Relaxed structures from a DFT study of 3-hexyne adsorbed on amorphous SiO2 with 4.1 OH per nm²

They can include metastable forms and reference structures, such as a clean host or a free molecule. Learned potentials proposed many of the starting structures, and made any amorphous part.

A slab (C6H22O60Si29), relaxed in r2SCAN+rVV10 with the first 34 atoms held:
117
Lattice="12.0481 0 0 -0.1842 12.0409 0 0 0 35" pbc="T T F"
H 6.495 8.504 5
H 1.397 2.37 5.221
H 5.891 4.253 5.189
H 11.44 11.547 5.236
O 0.269 11.591 5.618
O 0.771 2.226 5.933
O 8.161 3.645 6.092
H 10.633 4.226 6.212
Si 6.606 3.958 6.436
Si 6.571 8.685 6.449
Si 0.771 0.764 6.654
O 7.192 10.182 6.744
H 2.94 4.14 6.884
Si 9.444 3.98 7.027
O 5.941 2.668 7.147
O 7.549 7.546 7.092
O 5.076 8.57 7.086
O 2.237 0.405 7.21
O 6.488 5.182 7.481
O 9.145 0.083 7.704
O 11.695 0.874 7.784
O 9.067 5.368 7.81
O 3.884 10.753 7.875
O 9.703 2.679 7.951
Si 7.654 6.183 7.968
Si 7.948 10.878 8
Si 3.326 0.06 8.346
Si 10.2 1.178 8.301
Si 4.285 9.267 8.312
O 8.806 9.659 8.647
O 2.967 8.441 8.835
O 6.863 11.426 9.101
O 5.329 9.28 9.562
O 2.308 11.819 9.685
Si 3.021 4.296 8.328
O 3.017 5.891 8.462
O 4.47 1.165 8.661
Si 5.369 2.513 8.67
O 4.388 3.746 8.99
O 1.809 3.591 9.147
O 7.317 6.417 9.535
Si 2.851 7.02 9.573
O 6.531 2.616 9.811
O 10.353 1.095 9.903
Si 9.198 9.467 10.214
O 1.406 6.782 10.277
O 11.727 3.28 10.54
O 10.687 9.983 10.496
O 4.132 7.031 10.581
Si 1.294 3.311 10.656
O 9 7.954 10.71
Si 7.11 11.488 10.705
O 9.044 3.179 10.776
Si 10.454 2.362 10.916
Si 4.961 8.403 10.912
O 7.969 0.858 11.046
Si 7.612 2.432 11.012
Si 7.653 7.081 10.964
Si 2.005 0.276 11.14
O 8.178 10.355 11.099
O 1.941 1.913 11.211
O 0.333 11.773 11.378
O 6.406 7.998 11.49
O 1.692 4.567 11.64
Si 1.178 6.119 11.745
O 5.866 11.324 11.726
O 3.969 9.264 11.848
Si 11.416 10.567 11.815
O 7.934 6.05 12.17
O 2.764 11.63 12.273
O 10.739 1.835 12.408
O 11.718 6.129 12.355
O 0.216 9.31 12.379
O 7.133 2.764 12.521
O 1.966 7.172 12.713
O 10.332 11.221 12.851
Si 3.371 10.28 12.957
Si 1.171 8.451 13.374
Si 5.961 11.282 13.378
Si 10.331 0.689 13.48
H 8.03 10.424 13.525
H 1.609 2.611 13.613
H 3.966 3.334 13.682
Si 8.241 6.47 13.725
O 9.709 7.19 13.739
O 8.787 0.997 13.849
Si 11.197 6.596 13.846
O 6.254 0.731 13.95
Si 7.4 1.868 13.88
O 2.286 9.497 13.881
O 7.139 10.265 13.859
O 4.575 10.69 13.937
H 7.037 8.351 14.131
H 2.965 4.646 14.313
O 7.116 7.414 14.363
O 0.162 7.74 14.432
C 3.304 3.625 14.499
C 2.123 2.653 14.577
O 8.351 5.124 14.634
O 11.319 0.71 14.749
H 2.489 1.639 14.768
O 11.079 5.32 14.844
H 9.267 4.95 14.916
H 7.515 3.73 15.055
H 11.813 4.722 15.075
H 11.586 1.534 15.18
O 7.277 2.789 15.178
H 3.877 3.617 15.425
C 1.153 2.992 15.61
H 9.662 2.964 16.453
C 0.368 3.242 16.498
H 10.335 1.655 17.421
C 10.152 2.729 17.399
C 11.459 3.512 17.563
H 11.249 4.586 17.589
H 9.459 2.977 18.202
H 11.925 3.265 18.521

A slab (C6H22O60Si29), relaxed in r2SCAN+rVV10 with the first 34 atoms held:
117
Lattice="12.0481 0 0 -0.1842 12.0409 0 0 0 35" pbc="T T F"
H 6.495 8.504 5
H 1.397 2.37 5.221
H 5.891 4.253 5.189
H 11.44 11.547 5.236
O 0.269 11.591 5.618
O 0.771 2.226 5.933
O 8.161 3.645 6.092
H 10.633 4.226 6.212
Si 6.606 3.958 6.436
Si 6.571 8.685 6.449
Si 0.771 0.764 6.654
O 7.192 10.182 6.744
H 2.94 4.14 6.884
Si 9.444 3.98 7.027
O 5.941 2.668 7.147
O 7.549 7.546 7.092
O 5.076 8.57 7.086
O 2.237 0.405 7.21
O 6.488 5.182 7.481
O 9.145 0.083 7.704
O 11.695 0.874 7.784
O 9.067 5.368 7.81
O 3.884 10.753 7.875
O 9.703 2.679 7.951
Si 7.654 6.183 7.968
Si 7.948 10.878 8
Si 3.326 0.06 8.346
Si 10.2 1.178 8.301
Si 4.285 9.267 8.312
O 8.806 9.659 8.647
O 2.967 8.441 8.835
O 6.863 11.426 9.101
O 5.329 9.28 9.562
O 2.308 11.819 9.685
Si 3.019 4.293 8.328
O 3.008 5.888 8.464
O 4.47 1.165 8.66
Si 5.369 2.513 8.67
O 4.388 3.747 8.99
O 1.809 3.579 9.142
O 7.316 6.417 9.535
Si 2.848 7.02 9.572
O 6.532 2.616 9.809
O 10.353 1.094 9.903
Si 9.199 9.467 10.213
O 1.403 6.787 10.277
O 11.729 3.279 10.543
O 10.688 9.982 10.498
O 4.131 7.029 10.578
Si 1.296 3.306 10.653
O 9 7.954 10.709
Si 7.11 11.487 10.705
O 9.045 3.177 10.779
Si 10.455 2.36 10.918
Si 4.96 8.401 10.911
O 7.967 0.857 11.046
Si 7.612 2.431 11.012
Si 7.653 7.08 10.963
Si 2.007 0.273 11.143
O 8.179 10.355 11.099
O 1.94 1.911 11.216
O 0.336 11.767 11.383
O 6.406 7.996 11.49
O 1.702 4.568 11.627
Si 1.182 6.118 11.744
O 5.866 11.319 11.725
O 3.967 9.259 11.846
Si 11.415 10.565 11.819
O 7.938 6.047 12.166
O 2.769 11.628 12.272
O 10.742 1.832 12.409
O 11.728 6.115 12.366
O 0.209 9.305 12.387
O 7.129 2.763 12.52
O 1.969 7.174 12.71
O 10.331 11.22 12.853
Si 3.374 10.277 12.957
Si 1.172 8.448 13.376
Si 5.963 11.275 13.377
Si 10.328 0.689 13.482
H 8.034 10.421 13.52
H 1.48 2.938 13.637
H 3.764 3.887 13.748
Si 8.25 6.459 13.721
O 9.719 7.176 13.736
O 8.783 0.997 13.845
O 6.251 0.726 13.947
Si 7.394 1.866 13.878
Si 11.207 6.585 13.855
O 2.286 9.496 13.88
O 7.143 10.261 13.857
O 4.579 10.68 13.936
H 7.047 8.339 14.135
O 7.127 7.401 14.367
O 0.172 7.729 14.438
H 2.644 5.011 14.525
H 2.495 1.937 14.648
C 2.021 2.923 14.588
C 3.092 4.018 14.597
O 8.358 5.106 14.621
O 11.302 0.71 14.76
H 9.274 4.923 14.897
O 11.078 5.315 14.858
H 7.526 3.718 15.063
H 11.591 1.534 15.18
O 7.266 2.782 15.179
H 11.796 4.743 15.18
H 3.68 3.977 15.513
C 1.064 3.039 15.679
H 9.61 2.676 16.636
C 0.293 3.095 16.612
H 9.853 4.387 17.029
C 9.974 3.368 17.396
C 11.437 3.09 17.754
H 11.518 2.109 18.235
H 9.345 3.252 18.278
H 11.79 3.821 18.488

A slab (C6H22O60Si29), relaxed in r2SCAN+rVV10 with the first 34 atoms held:
117
Lattice="12.0481 0 0 -0.1842 12.0409 0 0 0 35" pbc="T T F"
H 6.495 8.504 5
H 1.397 2.37 5.221
H 5.891 4.253 5.189
H 11.44 11.547 5.236
O 0.269 11.591 5.618
O 0.771 2.226 5.933
O 8.161 3.645 6.092
H 10.633 4.226 6.212
Si 6.606 3.958 6.436
Si 6.571 8.685 6.449
Si 0.771 0.764 6.654
O 7.192 10.182 6.744
H 2.94 4.14 6.884
Si 9.444 3.98 7.027
O 5.941 2.668 7.147
O 7.549 7.546 7.092
O 5.076 8.57 7.086
O 2.237 0.405 7.21
O 6.488 5.182 7.481
O 9.145 0.083 7.704
O 11.695 0.874 7.784
O 9.067 5.368 7.81
O 3.884 10.753 7.875
O 9.703 2.679 7.951
Si 7.654 6.183 7.968
Si 7.948 10.878 8
Si 3.326 0.06 8.346
Si 10.2 1.178 8.301
Si 4.285 9.267 8.312
O 8.806 9.659 8.647
O 2.967 8.441 8.835
O 6.863 11.426 9.101
O 5.329 9.28 9.562
O 2.308 11.819 9.685
Si 3.016 4.298 8.33
O 3.017 5.894 8.458
O 4.472 1.164 8.661
Si 5.367 2.515 8.669
O 4.383 3.745 8.989
O 1.805 3.602 9.157
O 7.322 6.421 9.535
Si 2.853 7.02 9.574
O 6.533 2.623 9.806
O 10.351 1.097 9.903
Si 9.197 9.472 10.214
O 1.415 6.777 10.287
O 10.682 10.003 10.485
O 11.734 3.275 10.564
O 4.138 7.029 10.578
Si 1.302 3.317 10.672
O 9.003 7.96 10.716
Si 7.108 11.49 10.705
O 9.046 3.178 10.785
Si 10.456 2.359 10.923
Si 4.965 8.4 10.912
O 7.963 0.862 11.04
Si 7.609 2.436 11.009
Si 7.658 7.08 10.966
Si 2.011 0.289 11.136
O 8.179 10.361 11.104
O 1.961 1.922 11.216
O 0.329 11.808 11.359
O 6.411 7.995 11.493
O 1.703 4.571 11.655
O 5.866 11.321 11.728
Si 1.19 6.122 11.762
Si 11.433 10.586 11.79
O 3.975 9.256 11.855
O 7.94 6.038 12.162
O 0.261 9.335 12.315
O 2.764 11.621 12.258
O 10.728 1.817 12.413
O 11.728 6.147 12.366
O 7.118 2.764 12.516
O 1.973 7.193 12.716
O 10.373 11.218 12.865
Si 3.374 10.281 12.953
Si 1.176 8.479 13.346
H 3.705 3.114 13.436
Si 5.957 11.277 13.38
Si 10.298 0.677 13.477
H 8.012 10.387 13.504
Si 8.261 6.434 13.719
O 9.711 7.179 13.734
O 8.751 0.97 13.82
H 3.303 1.451 13.889
Si 7.376 1.864 13.871
H 1.242 2.892 13.886
Si 11.212 6.625 13.855
O 2.283 9.516 13.884
O 7.127 10.253 13.864
O 4.571 10.688 13.94
O 6.233 0.728 13.95
H 7.022 8.284 14.147
C 3.344 2.479 14.246
O 7.125 7.349 14.383
O 0.137 7.821 14.403
O 8.415 5.074 14.604
H 3.94 7.182 14.603
C 1.958 2.939 14.714
O 11.222 0.748 14.803
O 11.185 5.38 14.899
H 9.311 4.948 14.957
H 4.062 2.53 15.064
H 7.56 3.704 15.063
O 7.286 2.772 15.179
H 0.011 5.093 15.234
C 2.022 4.287 15.259
H 10.999 1.397 15.473
H 1.581 2.251 15.478
C 2.242 5.38 15.731
C 3.997 7.119 15.69
H 4.79 6.415 15.939
H 1.882 7.414 16.096
H 4.269 8.1 16.079
C 2.655 6.663 16.279
H 2.738 6.574 17.367

A slab (C6H22O60Si29), relaxed in r2SCAN+rVV10 with the first 34 atoms held:
117
Lattice="12.0481 0 0 -0.1842 12.0409 0 0 0 35" pbc="T T F"
H 6.495 8.504 5
H 1.397 2.37 5.221
H 5.891 4.253 5.189
H 11.44 11.547 5.236
O 0.269 11.591 5.618
O 0.771 2.226 5.933
O 8.161 3.645 6.092
H 10.633 4.226 6.212
Si 6.606 3.958 6.436
Si 6.571 8.685 6.449
Si 0.771 0.764 6.654
O 7.192 10.182 6.744
H 2.94 4.14 6.884
Si 9.444 3.98 7.027
O 5.941 2.668 7.147
O 7.549 7.546 7.092
O 5.076 8.57 7.086
O 2.237 0.405 7.21
O 6.488 5.182 7.481
O 9.145 0.083 7.704
O 11.695 0.874 7.784
O 9.067 5.368 7.81
O 3.884 10.753 7.875
O 9.703 2.679 7.951
Si 7.654 6.183 7.968
Si 7.948 10.878 8
Si 3.326 0.06 8.346
Si 10.2 1.178 8.301
Si 4.285 9.267 8.312
O 8.806 9.659 8.647
O 2.967 8.441 8.835
O 6.863 11.426 9.101
O 5.329 9.28 9.562
O 2.308 11.819 9.685
Si 3.02 4.298 8.33
O 3.025 5.894 8.457
O 4.472 1.164 8.661
Si 5.37 2.513 8.671
O 4.385 3.744 8.989
O 1.806 3.611 9.161
O 7.319 6.421 9.535
Si 2.856 7.02 9.571
O 6.533 2.624 9.811
O 10.355 1.093 9.903
Si 9.201 9.469 10.211
O 1.412 6.779 10.276
O 10.693 9.985 10.478
O 11.731 3.272 10.559
O 4.135 7.032 10.582
Si 1.298 3.314 10.671
O 9.002 7.956 10.713
Si 7.112 11.489 10.704
O 9.05 3.174 10.787
Si 10.456 2.352 10.927
Si 4.961 8.405 10.912
O 7.968 0.86 11.033
Si 7.613 2.432 11.014
Si 7.654 7.084 10.964
Si 2.011 0.283 11.139
O 8.182 10.356 11.099
O 1.957 1.918 11.21
O 0.335 11.788 11.373
O 6.408 8.002 11.491
O 1.682 4.571 11.662
Si 1.175 6.126 11.746
O 5.87 11.322 11.727
O 3.963 9.264 11.846
Si 11.419 10.576 11.796
O 7.931 6.051 12.169
O 11.709 6.158 12.343
O 0.236 9.321 12.348
O 2.767 11.634 12.273
O 10.741 1.822 12.42
O 7.134 2.755 12.526
O 1.962 7.175 12.72
O 10.332 11.213 12.831
Si 3.375 10.284 12.957
Si 1.172 8.466 13.36
Si 5.963 11.279 13.379
Si 10.339 0.683 13.507
H 8.02 10.405 13.458
H 0.454 2.658 13.717
Si 8.23 6.466 13.726
O 9.691 7.202 13.741
O 8.764 0.939 13.81
Si 11.185 6.63 13.829
Si 7.404 1.847 13.876
O 2.283 9.507 13.882
O 7.149 10.264 13.853
O 4.581 10.677 13.937
O 6.24 0.727 13.956
H 1.97 1.813 13.978
H 7.024 8.342 14.132
O 7.102 7.405 14.367
O 0.144 7.778 14.417
C 1.134 2.302 14.49
O 8.35 5.118 14.631
H 2.021 4.277 14.662
O 11.1 5.349 14.833
H 9.257 4.94 14.928
C 11.31 0.652 15.045
H 11.893 4.845 15.046
H 7.553 3.697 15.069
O 7.329 2.753 15.188
C 0.421 1.286 15.327
C 1.694 3.464 15.315
H 9.878 10.999 15.546
H 2.553 3.152 15.906
H 0.961 3.837 16.04
C 10.546 11.704 16.051
O 1.122 1.051 16.468
H 11.335 11.06 16.469
H 9.126 0.936 16.757
H 0.678 0.36 16.975
C 9.952 0.357 17.172
H 10.588 1.052 17.727
H 9.359 11.671 17.875

The free adsorbate (C6H10), relaxed in r2SCAN+rVV10:
16
C6H10
C -2.605 -0.412 1.407
C -1.318 0.411 1.525
C -0.358 0.105 0.477
C 0.408 -0.177 -0.409
C 1.363 -0.478 -1.463
C 2.559 0.479 -1.47
H -3.094 -0.224 0.452
H -3.299 -0.153 2.208
H -2.386 -1.477 1.469
H -0.857 0.234 2.502
H -1.56 1.478 1.493
H 1.717 -1.507 -1.349
H 0.856 -0.438 -2.433
H 2.227 1.507 -1.614
H 3.25 0.222 -2.273
H 3.096 0.429 -0.522
